Relaxed structures: I41/a SrMoO4(001) on Pnma La2TiO5(001)

3 cells of SrMoO4(001) on 2 of La2TiO5(001), with [110] along [010]; the film is strained by +2.8% and −3.9% in the plane and +0.9% along its normal. The learned potential PET-MAD placed the film on the substrate, for up to three pairs of terminations. DFT then relaxed up to 6 Å on each side of the interface, with the rest of the substrate held and the rest of the film rigid, and the same atoms of each slab alone.

The interface (32 La, 21 Mo, 164 O, 21 Sr and 16 Ti atoms), relaxed in r2SCAN+rVV10:
254
Lattice="-7.8388 0 0 -3.9194 -10.9959 0 0 0 56" pbc="T T F"
O -8.817 -8.485 6.666
O -4.897 -8.485 6.666
La -6.863 -7.162 6.89
La -2.943 -7.162 6.89
O -4.892 -2.211 7.234
O -0.972 -2.211 7.234
O -8.813 -5.76 7.529
O -4.894 -5.76 7.529
Ti -6.865 -2.037 7.661
Ti -2.946 -2.037 7.661
O -6.86 -0.444 8.368
O -2.941 -0.444 8.368
La -8.819 -9.866 8.57
La -4.9 -9.866 8.57
O -10.78 -8.493 8.796
O -6.861 -8.493 8.796
O -6.856 -3.083 9.096
O -2.937 -3.083 9.096
La -8.814 -4.583 9.398
La -4.895 -4.583 9.398
O -6.854 -5.822 10.184
O -2.935 -5.822 10.184
O -8.821 -8.056 10.484
O -4.902 -8.056 10.484
Ti -6.845 -7.574 10.467
Ti -2.925 -7.574 10.467
O -4.899 -0.07 10.734
O -0.98 -0.07 10.734
La -6.859 -1.458 11.158
La -2.939 -1.458 11.158
O -8.818 -2.99 11.472
O -4.898 -2.99 11.472
O -6.859 -7.993 12.256
O -2.939 -7.993 12.256
La -8.819 -9.502 12.561
La -4.899 -9.502 12.561
O -10.778 -10.904 13.029
O -6.859 -10.904 13.029
Ti -8.819 -3.371 13.321
Ti -4.899 -3.371 13.321
O -6.859 -2.884 13.282
O -2.939 -2.884 13.282
O -8.819 -5.09 13.799
O -4.899 -5.09 13.799
La -6.859 -6.551 14.307
La -2.939 -6.551 14.307
O -8.819 -7.906 14.469
O -4.899 -7.906 14.469
O -4.899 -2.409 14.951
O -0.98 -2.409 14.951
La -6.859 -1.053 15.113
La -2.939 -1.053 15.113
O -8.819 -10.588 15.621
O -4.899 -10.588 15.621
Ti -8.819 -8.868 16.099
Ti -4.899 -8.868 16.099
O -10.778 -8.382 16.138
O -6.859 -8.382 16.138
O -6.859 -5.406 16.391
O -2.939 -5.406 16.391
La -8.819 -4.004 16.858
La -4.899 -4.004 16.858
O -6.859 -2.495 17.164
O -2.939 -2.495 17.164
O -8.819 -8.501 17.945
O -4.899 -8.501 17.945
La -6.859 -6.992 18.25
La -2.939 -6.992 18.25
O -8.819 -5.59 18.718
O -4.899 -5.59 18.718
O -4.899 -2.614 18.971
O -0.98 -2.614 18.971
Ti -6.859 -2.127 19.01
Ti -2.939 -2.127 19.01
O -6.859 -0.408 19.488
O -2.939 -0.408 19.488
La -8.819 -9.943 19.996
La -4.899 -9.943 19.996
O -10.778 -8.587 20.158
O -6.859 -8.587 20.158
O -6.859 -3.089 20.64
O -2.939 -3.089 20.64
La -8.819 -4.445 20.802
La -4.899 -4.445 20.802
O -6.859 -5.906 21.31
O -2.939 -5.906 21.31
O -8.819 -8.112 21.827
O -4.899 -8.112 21.827
Ti -6.859 -7.625 21.788
Ti -2.939 -7.625 21.788
O -4.899 -0.092 22.08
O -0.98 -0.092 22.08
La -6.859 -1.494 22.547
La -2.939 -1.494 22.547
O -8.819 -3.003 22.853
O -4.899 -3.003 22.853
O -2.946 -8.006 23.623
O -6.857 -8.006 23.681
La -8.817 -9.553 24.029
La -4.907 -9.552 24.033
O -10.789 -10.908 24.329
O -2.943 -0.026 24.427
O -2.941 -3.683 24.565
Ti -8.883 -3.431 24.638
Ti -4.986 -3.412 24.665
O -6.839 -2.864 24.651
La -2.953 -6.221 25.251
O -8.594 -5.092 25.33
O -5.131 -5.094 25.301
La -6.852 -6.671 25.906
O -9.033 -7.843 25.994
O -4.705 -7.848 26.042
O -1.133 -2.254 26.03
O -4.763 -2.332 26.165
La -6.876 -1.045 26.397
O -8.911 -10.423 26.597
O -4.812 -10.44 26.676
La -2.939 -0.796 26.793
Ti -8.882 -8.829 27.49
Ti -4.904 -8.834 27.55
O -6.877 -8.613 27.524
O -2.976 -5.65 27.471
La -8.863 -4.128 27.794
O -6.732 -5.301 27.861
La -4.716 -4.119 27.879
O -10.73 -8.932 28.171
O -2.799 -2.639 28.258
O -7.263 -2.309 28.501
O -9.013 -7.106 28.812
O -4.706 -7.324 28.945
O -8.262 -10.401 29.321
O -5.391 -10.056 29.379
Mo -2.944 -6.927 29.409
O -5.171 -2.715 29.786
O -3.228 -5.313 30.087
O -8.422 -3.985 30.054
Sr -6.956 -6.391 30.188
Sr -10.784 -10.3 30.326
Mo -6.916 -2.914 30.332
Mo -6.862 -10.147 30.388
Sr -2.879 -2.884 30.644
O -10.533 -7.895 30.875
O -7.2 -8.669 31.287
O -7.396 -1.514 31.329
O -6.336 -4.275 31.398
O -2.698 -0.533 31.451
O -4.544 -9.719 32.287
O -5.276 -6.894 32.32
O -9.233 -10.608 32.359
O -8.507 -6.04 32.404
O -1.462 -3.275 32.609
O -4.496 -2.417 32.554
Sr -8.882 -8.313 33.314
Mo -4.935 -8.31 33.303
Sr -5.032 -4.679 33.425
Mo -4.926 -0.974 33.448
Sr -0.999 -0.966 33.409
Mo -8.858 -4.713 33.509
O -6.387 -8.695 34.261
O -3.483 -7.952 34.266
O -2.523 -5.114 34.373
O -7.388 -4.338 34.447
O -6.396 -1.342 34.377
O -3.481 -0.568 34.394
O -4.425 -10.517 35.406
O -9.384 -9.789 35.412
O -8.344 -6.852 35.406
O -5.465 -6.123 35.412
O -4.425 -3.187 35.406
O -1.545 -2.458 35.412
Mo -10.825 -10.156 36.382
Sr -6.906 -10.157 36.38
Mo -6.906 -6.491 36.382
Sr -2.987 -6.492 36.38
Sr -6.906 -2.826 36.38
Mo -2.986 -2.825 36.382
O -3.374 -8.754 37.393
O -6.524 -7.895 37.393
O -7.294 -5.088 37.393
O -2.605 -4.229 37.393
O -3.374 -1.423 37.393
O -6.524 -0.564 37.393
O -5.335 -10.587 38.381
O -8.482 -9.727 38.38
O -9.254 -6.921 38.381
O -4.563 -6.062 38.38
O -5.335 -3.256 38.381
O -8.482 -2.397 38.38
Mo -8.866 -8.324 39.392
Sr -4.945 -8.325 39.394
Sr -8.864 -4.66 39.394
Mo -4.946 -4.659 39.392
Sr -4.945 -0.994 39.394
Mo -1.027 -0.993 39.392
O -10.303 -8.686 40.369
O -7.424 -7.957 40.361
O -6.384 -5.021 40.369
O -3.505 -4.292 40.361
O -2.464 -1.355 40.369
O -7.424 -0.627 40.361
O -8.344 -10.517 41.406
O -5.465 -9.789 41.412
O -4.425 -6.852 41.406
O -9.384 -6.123 41.412
O -8.344 -3.187 41.406
O -5.465 -2.458 41.412
Sr -10.825 -10.157 42.38
Mo -6.906 -10.156 42.382
Sr -6.906 -6.492 42.38
Mo -2.986 -6.491 42.382
Mo -6.906 -2.825 42.382
Sr -2.987 -2.826 42.38
O -7.294 -8.754 43.393
O -10.444 -7.895 43.393
O -3.374 -5.088 43.393
O -6.524 -4.229 43.393
O -7.294 -1.423 43.393
O -2.605 -0.564 43.393
O -9.229 -10.597 44.385
O -4.588 -9.718 44.385
O -5.31 -6.932 44.385
O -8.508 -6.053 44.385
O -1.39 -3.266 44.385
O -4.588 -2.388 44.385
Sr -8.867 -8.325 45.397
Mo -4.948 -8.324 45.408
Mo -8.867 -4.659 45.408
Sr -4.948 -4.66 45.397
Mo -4.948 -0.994 45.408
Sr -1.028 -0.995 45.397
O -6.432 -8.658 46.338
O -3.463 -7.982 46.334
O -2.513 -4.992 46.338
O -7.382 -4.317 46.334
O -6.432 -1.327 46.338
O -3.463 -0.652 46.334
O -4.516 -10.453 47.4
O -9.297 -9.849 47.412
O -8.436 -6.788 47.4
O -5.378 -6.184 47.412
O -4.516 -3.122 47.4
O -1.458 -2.518 47.412
Mo -10.829 -10.154 48.308
Sr -6.908 -10.155 48.301
Mo -6.909 -6.488 48.308
Sr -2.989 -6.489 48.301
Sr -6.908 -2.824 48.301
Mo -2.99 -2.823 48.308
O -3.239 -8.749 49.319
O -6.665 -7.895 49.318
O -7.159 -5.083 49.319
O -2.745 -4.23 49.318
O -3.239 -1.418 49.319
O -6.665 -0.565 49.318

The strained slab of I41/a SrMoO4(001) alone (21 Mo, 84 O and 21 Sr atoms), relaxed in r2SCAN+rVV10:
126
Lattice="-7.8388 0 0 -3.9194 -10.9959 0 0 0 33.6" pbc="T T F"
O -8.331 -10.417 6.891
O -5.492 -9.863 6.891
O -4.411 -6.752 6.891
O -9.411 -6.198 6.891
O -8.331 -3.087 6.891
O -5.492 -2.532 6.891
Sr -10.831 -10.143 7.814
Sr -6.912 -6.478 7.814
Sr -2.992 -2.812 7.814
Mo -6.911 -10.142 7.881
Mo -2.991 -6.476 7.881
Mo -6.911 -2.811 7.881
O -7.253 -8.662 8.833
O -10.487 -7.958 8.829
O -3.333 -4.997 8.833
O -6.568 -4.293 8.829
O -7.253 -1.331 8.833
O -2.648 -0.628 8.829
O -9.223 -10.56 9.786
O -4.598 -9.727 9.785
O -5.304 -6.894 9.786
O -8.517 -6.061 9.785
O -1.385 -3.229 9.786
O -4.598 -2.396 9.785
Sr -8.869 -8.311 10.803
Mo -4.95 -8.31 10.792
Mo -8.869 -4.645 10.792
Sr -4.95 -4.645 10.803
Mo -4.95 -0.98 10.792
Sr -1.031 -0.98 10.803
O -6.39 -8.674 11.761
O -3.507 -7.945 11.757
O -2.471 -5.008 11.761
O -7.426 -4.279 11.757
O -6.39 -1.343 11.761
O -3.507 -0.614 11.757
O -4.427 -10.506 12.809
O -9.387 -9.777 12.815
O -8.347 -6.841 12.809
O -5.467 -6.112 12.815
O -4.427 -3.175 12.809
O -1.548 -2.447 12.815
Mo -10.828 -10.145 13.785
Sr -6.909 -10.145 13.783
Mo -6.908 -6.479 13.785
Sr -2.989 -6.48 13.783
Sr -6.909 -2.815 13.783
Mo -2.989 -2.814 13.785
O -3.377 -8.742 14.796
O -6.527 -7.883 14.796
O -7.296 -5.077 14.796
O -2.607 -4.218 14.796
O -3.377 -1.411 14.796
O -6.527 -0.552 14.796
O -5.338 -10.575 15.784
O -8.485 -9.716 15.783
O -9.257 -6.91 15.784
O -4.566 -6.051 15.783
O -5.338 -3.245 15.784
O -8.485 -2.385 15.783
Mo -8.868 -8.312 16.795
Sr -4.947 -8.313 16.798
Sr -8.867 -4.648 16.798
Mo -4.949 -4.647 16.795
Sr -4.947 -0.983 16.798
Mo -1.03 -0.982 16.795
O -10.306 -8.674 17.772
O -7.427 -7.946 17.765
O -6.386 -5.009 17.772
O -3.508 -4.28 17.765
O -2.467 -1.344 17.772
O -7.427 -0.615 17.765
O -8.347 -10.506 18.81
O -5.467 -9.777 18.815
O -4.427 -6.841 18.81
O -9.387 -6.112 18.815
O -8.347 -3.175 18.81
O -5.467 -2.447 18.815
Sr -10.828 -10.145 19.783
Mo -6.908 -10.145 19.785
Sr -6.909 -6.48 19.783
Mo -2.989 -6.479 19.785
Mo -6.908 -2.814 19.785
Sr -2.989 -2.815 19.783
O -7.296 -8.742 20.797
O -10.446 -7.883 20.796
O -3.377 -5.077 20.797
O -6.527 -4.218 20.796
O -7.296 -1.411 20.797
O -2.608 -0.552 20.796
O -9.232 -10.585 21.788
O -4.591 -9.707 21.788
O -5.312 -6.92 21.788
O -8.51 -6.041 21.788
O -1.393 -3.255 21.788
O -4.591 -2.376 21.788
Sr -8.87 -8.314 22.801
Mo -4.95 -8.313 22.812
Mo -8.87 -4.648 22.812
Sr -4.95 -4.648 22.801
Mo -4.95 -0.982 22.812
Sr -1.031 -0.983 22.801
O -6.435 -8.646 23.741
O -3.465 -7.971 23.737
O -2.515 -4.981 23.741
O -7.385 -4.306 23.737
O -6.435 -1.315 23.741
O -3.466 -0.64 23.737
O -4.519 -10.441 24.804
O -9.3 -9.838 24.815
O -8.438 -6.776 24.804
O -5.38 -6.172 24.815
O -4.519 -3.111 24.804
O -1.461 -2.507 24.815
Mo -10.831 -10.142 25.711
Sr -6.911 -10.143 25.705
Mo -6.912 -6.477 25.711
Sr -2.992 -6.478 25.705
Sr -6.911 -2.813 25.705
Mo -2.993 -2.812 25.711
O -3.242 -8.737 26.723
O -6.667 -7.884 26.721
O -7.161 -5.072 26.723
O -2.748 -4.218 26.721
O -3.242 -1.407 26.723
O -6.667 -0.553 26.721

The interface (32 La, 21 Mo, 164 O, 21 Sr and 16 Ti atoms), relaxed in r2SCAN+rVV10:
254
Lattice="-7.8388 0 0 -3.9194 -10.9959 0 0 0 60.48" pbc="T T F"
La -8.819 -3.531 7.199
La -4.9 -3.531 7.199
O -6.863 -4.574 7.54
O -2.944 -4.574 7.54
O -6.858 -1.864 7.701
O -2.939 -1.864 7.701
O -8.818 -2.771 9.429
O -4.899 -2.771 9.429
Ti -6.862 -2.123 9.466
Ti -2.942 -2.123 9.466
O -6.86 -0.538 10.293
O -2.94 -0.538 10.293
La -8.819 -9.947 10.507
La -4.9 -9.947 10.507
O -10.779 -8.681 10.616
O -6.86 -8.681 10.616
O -6.858 -3.192 11.146
O -2.938 -3.192 11.146
La -8.817 -4.45 11.322
La -4.898 -4.45 11.322
O -6.856 -5.902 11.878
O -2.937 -5.902 11.878
O -8.82 -8.145 12.249
O -4.9 -8.145 12.249
Ti -6.854 -7.644 12.18
Ti -2.934 -7.644 12.18
O -4.9 -0.073 12.507
O -0.981 -0.073 12.507
La -6.859 -1.484 12.903
La -2.94 -1.484 12.903
O -8.819 -3.038 13.245
O -4.899 -3.038 13.245
O -6.859 -7.993 14.04
O -2.939 -7.993 14.04
La -8.819 -9.502 14.345
La -4.899 -9.502 14.345
O -10.778 -10.904 14.813
O -6.859 -10.904 14.813
Ti -8.819 -3.371 15.105
Ti -4.899 -3.371 15.105
O -6.859 -2.884 15.066
O -2.939 -2.884 15.066
O -8.819 -5.09 15.583
O -4.899 -5.09 15.583
La -6.859 -6.551 16.091
La -2.939 -6.551 16.091
O -8.819 -7.906 16.253
O -4.899 -7.906 16.253
O -4.899 -2.409 16.735
O -0.98 -2.409 16.735
La -6.859 -1.053 16.897
La -2.939 -1.053 16.897
O -8.819 -10.588 17.405
O -4.899 -10.588 17.405
Ti -8.819 -8.868 17.883
Ti -4.899 -8.868 17.883
O -10.778 -8.382 17.922
O -6.859 -8.382 17.922
O -6.859 -5.406 18.175
O -2.939 -5.406 18.175
La -8.819 -4.004 18.642
La -4.899 -4.004 18.642
O -6.859 -2.495 18.948
O -2.939 -2.495 18.948
O -8.819 -8.501 19.729
O -4.899 -8.501 19.729
La -6.859 -6.992 20.034
La -2.939 -6.992 20.034
O -8.819 -5.59 20.502
O -4.899 -5.59 20.502
O -4.899 -2.614 20.755
O -0.98 -2.614 20.755
Ti -6.859 -2.127 20.794
Ti -2.939 -2.127 20.794
O -6.859 -0.408 21.272
O -2.939 -0.408 21.272
La -8.819 -9.943 21.78
La -4.899 -9.943 21.78
O -10.778 -8.587 21.942
O -6.859 -8.587 21.942
O -6.859 -3.089 22.424
O -2.939 -3.089 22.424
La -8.819 -4.445 22.586
La -4.899 -4.445 22.586
O -6.859 -5.906 23.094
O -2.939 -5.906 23.094
O -8.819 -8.112 23.611
O -4.899 -8.112 23.611
Ti -6.859 -7.625 23.572
Ti -2.939 -7.625 23.572
O -4.899 -0.092 23.864
O -0.98 -0.092 23.864
La -6.859 -1.494 24.332
La -2.939 -1.494 24.332
O -8.819 -3.003 24.637
O -4.899 -3.003 24.637
O -6.864 -7.954 25.424
O -2.932 -7.954 25.421
La -8.817 -9.489 25.698
La -4.9 -9.508 25.784
O -10.732 -10.88 26.176
O -6.909 -10.884 26.175
Ti -8.816 -3.31 26.533
Ti -4.9 -3.293 26.524
O -6.862 -2.829 26.452
O -2.94 -2.837 26.453
O -8.813 -5.051 26.92
O -4.902 -5.028 26.949
La -6.823 -6.531 27.338
La -2.971 -6.513 27.297
O -8.815 -7.79 27.504
O -4.889 -7.759 27.452
O -0.984 -2.253 28.095
O -4.902 -2.215 28.057
La -6.86 -0.954 28.199
La -2.947 -0.954 28.201
O -4.91 -10.417 28.317
O -8.834 -10.391 28.901
Ti -4.922 -8.823 29.189
Ti -8.894 -8.582 29.177
O -6.754 -8.177 29.22
O -3.01 -8.17 29.194
O -8.811 -7.637 30.702
O -4.866 -9.153 30.942
La -6.815 -7.931 32.019
La -2.995 -7.831 32.04
O -4.969 -6.818 32.464
O -8.787 -8.079 33.361
O -6.323 -9.897 33.719
O -3.466 -9.515 33.812
O -2.602 -6.156 33.783
O -7.355 -5.911 33.765
O -6.276 -2.741 33.865
O -3.434 -2.089 33.881
Mo -8.839 -6.365 34.642
Mo -4.92 -9.783 34.8
Sr -4.94 -6.025 34.755
Sr -0.951 -2.635 34.816
Mo -4.856 -2.438 34.859
Sr -8.807 -9.784 34.959
O -9.1 -4.877 35.652
O -0.695 -0.304 35.665
O -5.241 -8.351 35.781
O -4.485 -3.886 35.824
O -5.237 -1.027 35.88
O -8.566 -7.56 35.959
O -7.126 -10.239 36.775
O -10.511 -9.429 36.782
O -3.37 -6.59 36.811
O -6.429 -5.725 36.818
O -7.238 -2.928 36.773
O -2.52 -2.083 36.797
Sr -6.87 -7.959 37.804
Mo -2.961 -7.991 37.795
Sr -2.867 -4.368 37.757
Mo -6.833 -4.324 37.798
Sr -6.868 -0.674 37.797
Mo -2.905 -0.668 37.792
O -5.391 -3.924 38.749
O -4.36 -1.006 38.746
O -4.399 -8.351 38.772
O -9.355 -7.634 38.765
O -8.285 -4.708 38.75
O -1.463 -0.303 38.755
O -10.246 -10.184 39.796
O -7.367 -9.455 39.801
O -6.327 -6.518 39.796
O -3.448 -5.79 39.801
O -2.408 -2.853 39.796
O -7.367 -2.125 39.801
Mo -8.808 -9.822 40.771
Sr -4.889 -9.823 40.769
Sr -8.808 -6.158 40.769
Mo -4.889 -6.157 40.771
Sr -4.889 -2.493 40.769
Mo -0.969 -2.492 40.771
O -9.196 -8.42 41.783
O -4.507 -7.561 41.783
O -5.277 -4.755 41.783
O -8.427 -3.896 41.783
O -1.357 -1.089 41.783
O -4.507 -0.23 41.783
O -11.157 -10.253 42.771
O -6.466 -9.394 42.77
O -7.237 -6.588 42.771
O -2.546 -5.729 42.77
O -3.318 -2.923 42.771
O -6.466 -2.063 42.77
Mo -6.849 -7.99 43.781
Sr -2.928 -7.991 43.784
Sr -6.847 -4.326 43.784
Mo -2.929 -4.325 43.781
Mo -6.849 -0.66 43.781
Sr -2.928 -0.661 43.784
O -8.286 -8.352 44.759
O -5.407 -7.624 44.751
O -4.367 -4.687 44.759
O -1.488 -3.958 44.751
O -0.447 -1.022 44.759
O -5.408 -0.293 44.751
O -6.327 -10.184 45.796
O -3.448 -9.455 45.802
O -2.408 -6.518 45.796
O -7.367 -5.79 45.802
O -6.327 -2.853 45.796
O -3.448 -2.125 45.802
Sr -8.808 -9.823 46.77
Mo -4.889 -9.822 46.772
Mo -8.808 -6.157 46.772
Sr -4.889 -6.158 46.77
Mo -4.889 -2.492 46.772
Sr -0.97 -2.493 46.77
O -5.277 -8.42 47.783
O -8.427 -7.561 47.783
O -9.196 -4.755 47.783
O -4.507 -3.896 47.783
O -5.277 -1.089 47.783
O -0.588 -0.23 47.783
O -7.212 -10.263 48.775
O -10.41 -9.385 48.775
O -3.293 -6.598 48.775
O -6.491 -5.719 48.775
O -7.212 -2.933 48.775
O -2.571 -2.054 48.775
Sr -6.85 -7.992 49.787
Mo -2.931 -7.991 49.798
Mo -6.85 -4.326 49.798
Sr -2.931 -4.326 49.787
Sr -6.85 -0.661 49.787
Mo -2.931 -0.66 49.798
O -4.415 -8.324 50.728
O -9.285 -7.649 50.724
O -8.335 -4.659 50.728
O -5.365 -3.984 50.724
O -4.415 -0.993 50.728
O -1.446 -0.318 50.724
O -10.338 -10.12 51.79
O -7.28 -9.515 51.802
O -6.419 -6.454 51.79
O -3.361 -5.85 51.802
O -2.499 -2.789 51.79
O -7.28 -2.185 51.802
Mo -8.812 -9.82 52.698
Sr -4.891 -9.821 52.691
Sr -8.811 -6.156 52.691
Mo -4.892 -6.155 52.698
Sr -4.891 -2.491 52.691
Mo -0.973 -2.49 52.698
O -9.061 -8.415 53.709
O -4.648 -7.562 53.707
O -5.142 -4.75 53.709
O -8.567 -3.896 53.707
O -1.222 -1.085 53.709
O -4.648 -0.231 53.707

The interface (32 La, 21 Mo, 164 O, 21 Sr and 16 Ti atoms), relaxed in r2SCAN+rVV10:
254
Lattice="-7.8388 0 0 -3.9194 -10.9959 0 0 0 60.48" pbc="T T F"
La -8.814 -4.02 7.376
La -4.894 -4.02 7.376
O -6.856 -2.908 7.463
O -2.936 -2.908 7.463
O -8.859 -5.365 8.948
O -4.94 -5.365 8.948
O -4.892 -2.478 9.156
O -0.973 -2.478 9.156
Ti -6.861 -2.112 9.282
Ti -2.941 -2.112 9.282
O -6.857 -0.404 9.716
O -2.938 -0.404 9.716
La -8.82 -9.835 10.305
La -4.9 -9.835 10.305
O -10.78 -8.616 10.482
O -6.86 -8.616 10.482
O -6.856 -3.064 10.855
O -2.937 -3.064 10.855
La -8.818 -4.574 11.072
La -4.899 -4.574 11.072
O -6.859 -5.812 11.852
O -2.94 -5.812 11.852
Ti -6.855 -7.578 12.047
Ti -2.935 -7.578 12.047
O -8.819 -8.051 12.095
O -4.9 -8.051 12.095
O -4.9 -0.043 12.274
O -0.981 -0.043 12.274
La -6.859 -1.501 12.783
La -2.94 -1.501 12.783
O -8.818 -2.96 13.105
O -4.899 -2.96 13.105
O -6.859 -7.993 13.871
O -2.939 -7.993 13.871
La -8.819 -9.502 14.177
La -4.899 -9.502 14.177
O -10.778 -10.904 14.644
O -6.859 -10.904 14.644
Ti -8.819 -3.371 14.936
Ti -4.899 -3.371 14.936
O -6.859 -2.884 14.897
O -2.939 -2.884 14.897
O -8.819 -5.09 15.414
O -4.899 -5.09 15.414
La -6.859 -6.551 15.922
La -2.939 -6.551 15.922
O -8.819 -7.906 16.084
O -4.899 -7.906 16.084
O -4.899 -2.409 16.566
O -0.98 -2.409 16.566
La -6.859 -1.053 16.728
La -2.939 -1.053 16.728
O -8.819 -10.588 17.236
O -4.899 -10.588 17.236
Ti -8.819 -8.868 17.714
Ti -4.899 -8.868 17.714
O -10.778 -8.382 17.753
O -6.859 -8.382 17.753
O -6.859 -5.406 18.006
O -2.939 -5.406 18.006
La -8.819 -4.004 18.474
La -4.899 -4.004 18.474
O -6.859 -2.495 18.779
O -2.939 -2.495 18.779
O -8.819 -8.501 19.56
O -4.899 -8.501 19.56
La -6.859 -6.992 19.866
La -2.939 -6.992 19.866
O -8.819 -5.59 20.333
O -4.899 -5.59 20.333
O -4.899 -2.614 20.586
O -0.98 -2.614 20.586
Ti -6.859 -2.127 20.625
Ti -2.939 -2.127 20.625
O -6.859 -0.408 21.103
O -2.939 -0.408 21.103
La -8.819 -9.943 21.611
La -4.899 -9.943 21.611
O -10.778 -8.587 21.773
O -6.859 -8.587 21.773
O -6.859 -3.089 22.255
O -2.939 -3.089 22.255
La -8.819 -4.445 22.417
La -4.899 -4.445 22.417
O -6.859 -5.906 22.925
O -2.939 -5.906 22.925
O -8.819 -8.112 23.442
O -4.899 -8.112 23.442
Ti -6.859 -7.625 23.403
Ti -2.939 -7.625 23.403
O -4.899 -0.092 23.695
O -0.98 -0.092 23.695
La -6.859 -1.494 24.163
La -2.939 -1.494 24.163
O -8.819 -3.003 24.468
O -4.899 -3.003 24.468
O -6.857 -8.022 25.242
O -2.942 -8.023 25.249
La -8.818 -9.479 25.547
La -4.899 -9.484 25.563
O -10.769 -10.928 26.059
O -6.865 -10.913 26.06
O -2.939 -2.912 26.245
Ti -8.828 -3.41 26.306
Ti -4.891 -3.416 26.297
O -6.856 -2.96 26.257
O -8.85 -5.181 26.541
O -4.872 -5.192 26.493
La -6.851 -6.412 27.225
La -2.954 -6.477 27.292
O -8.795 -7.971 27.545
O -4.912 -7.994 27.562
O -4.891 -2.372 27.871
O -0.983 -2.364 27.873
La -6.846 -1.141 28.015
La -2.945 -1.119 28.014
O -4.873 -10.643 28.701
O -8.824 -10.637 28.812
Ti -8.806 -8.877 29.138
Ti -4.885 -8.943 29.151
O -10.8 -8.555 29.269
O -6.804 -8.624 29.302
O -6.851 -5.595 29.292
O -3.144 -5.627 29.367
O -8.804 -7.91 30.824
La -6.792 -6.877 30.937
La -2.963 -6.877 30.995
O -4.87 -8.254 31.239
O -6.244 -5.39 33.115
O -3.357 -5.056 33.118
O -7.348 -1.185 33.14
O -10.158 -8.873 33.217
O -2.349 -1.805 33.161
O -7.357 -8.24 33.295
Sr -4.845 -8.843 33.687
Sr -4.85 -1.415 34.032
Mo -4.809 -5.169 34.129
Mo -0.931 -1.45 34.132
Mo -8.761 -8.68 34.249
Sr -8.739 -5.077 34.209
O -5.213 -10.935 35.009
O -8.383 -10.239 35.046
O -5.11 -3.661 35.029
O -4.561 -6.651 35.063
O -8.415 -2.889 35.152
O -9.117 -7.246 35.261
O -11.04 -9.209 36.012
O -2.576 -4.695 36.038
O -3.247 -1.852 36.047
O -6.414 -1.024 36.026
O -6.507 -8.331 36.077
O -7.121 -5.484 36.057
Mo -10.7 -10.603 37.035
Sr -6.77 -10.59 37.042
Sr -2.954 -6.95 37.085
Mo -6.829 -6.92 37.077
Sr -6.777 -3.252 37.073
Mo -2.89 -3.266 37.051
O -4.318 -10.968 37.99
O -9.262 -10.222 38.007
O -5.37 -6.574 38.033
O -4.333 -3.622 38.018
O -1.449 -2.908 38.017
O -8.262 -7.254 38.066
O -6.285 -9.122 39.069
O -3.406 -8.393 39.074
O -2.366 -5.457 39.069
O -7.325 -4.728 39.074
O -6.285 -1.791 39.069
O -3.406 -1.063 39.074
Sr -8.767 -8.762 40.042
Mo -4.847 -8.761 40.044
Mo -8.766 -5.095 40.044
Sr -4.847 -5.096 40.042
Mo -4.847 -1.43 40.044
Sr -0.928 -1.431 40.042
O -4.466 -10.164 41.055
O -5.235 -7.358 41.056
O -8.385 -6.499 41.055
O -1.316 -3.693 41.056
O -4.466 -2.834 41.055
O -5.235 -0.028 41.056
O -7.196 -9.191 42.044
O -10.343 -8.332 42.042
O -3.276 -5.526 42.044
O -6.424 -4.667 42.042
O -7.196 -1.861 42.044
O -2.505 -1.002 42.042
Sr -10.725 -10.595 43.057
Mo -6.807 -10.594 43.054
Sr -6.806 -6.929 43.057
Mo -2.888 -6.929 43.054
Mo -6.807 -3.263 43.054
Sr -2.886 -3.264 43.057
O -8.244 -10.956 44.032
O -5.366 -10.227 44.024
O -4.325 -7.29 44.032
O -9.285 -6.562 44.024
O -8.244 -3.625 44.032
O -5.366 -2.896 44.024
O -10.205 -9.122 45.069
O -7.325 -8.393 45.075
O -6.285 -5.457 45.069
O -3.406 -4.728 45.075
O -2.366 -1.791 45.069
O -7.325 -1.063 45.075
Mo -8.766 -8.761 46.044
Sr -4.847 -8.762 46.042
Sr -8.767 -5.096 46.042
Mo -4.847 -5.095 46.044
Sr -4.847 -1.431 46.042
Mo -0.928 -1.43 46.044
O -8.385 -10.164 47.056
O -9.155 -7.358 47.056
O -4.466 -6.499 47.056
O -5.235 -3.693 47.056
O -8.385 -2.834 47.056
O -1.316 -0.028 47.056
O -11.09 -9.202 48.048
O -6.449 -8.323 48.047
O -7.171 -5.536 48.048
O -2.53 -4.657 48.047
O -3.251 -1.871 48.048
O -6.449 -0.992 48.047
Mo -10.728 -10.594 49.071
Sr -6.809 -10.595 49.06
Mo -6.808 -6.929 49.071
Sr -2.889 -6.93 49.06
Sr -6.809 -3.265 49.06
Mo -2.889 -3.264 49.071
O -4.374 -10.927 50.001
O -9.243 -10.252 49.996
O -8.293 -7.262 50.001
O -5.324 -6.587 49.996
O -4.374 -3.597 50.001
O -1.404 -2.922 49.996
O -6.377 -9.058 51.063
O -3.319 -8.454 51.074
O -2.458 -5.392 51.063
O -7.239 -4.788 51.074
O -6.377 -1.727 51.063
O -3.319 -1.123 51.074
Sr -8.769 -8.759 51.964
Mo -4.851 -8.758 51.971
Mo -8.77 -5.093 51.971
Sr -4.85 -5.094 51.964
Mo -4.851 -1.428 51.971
Sr -0.93 -1.429 51.964
O -4.606 -10.165 52.98
O -5.1 -7.353 52.982
O -8.525 -6.5 52.98
O -9.019 -3.688 52.982
O -4.606 -2.834 52.98
O -5.1 -0.023 52.982
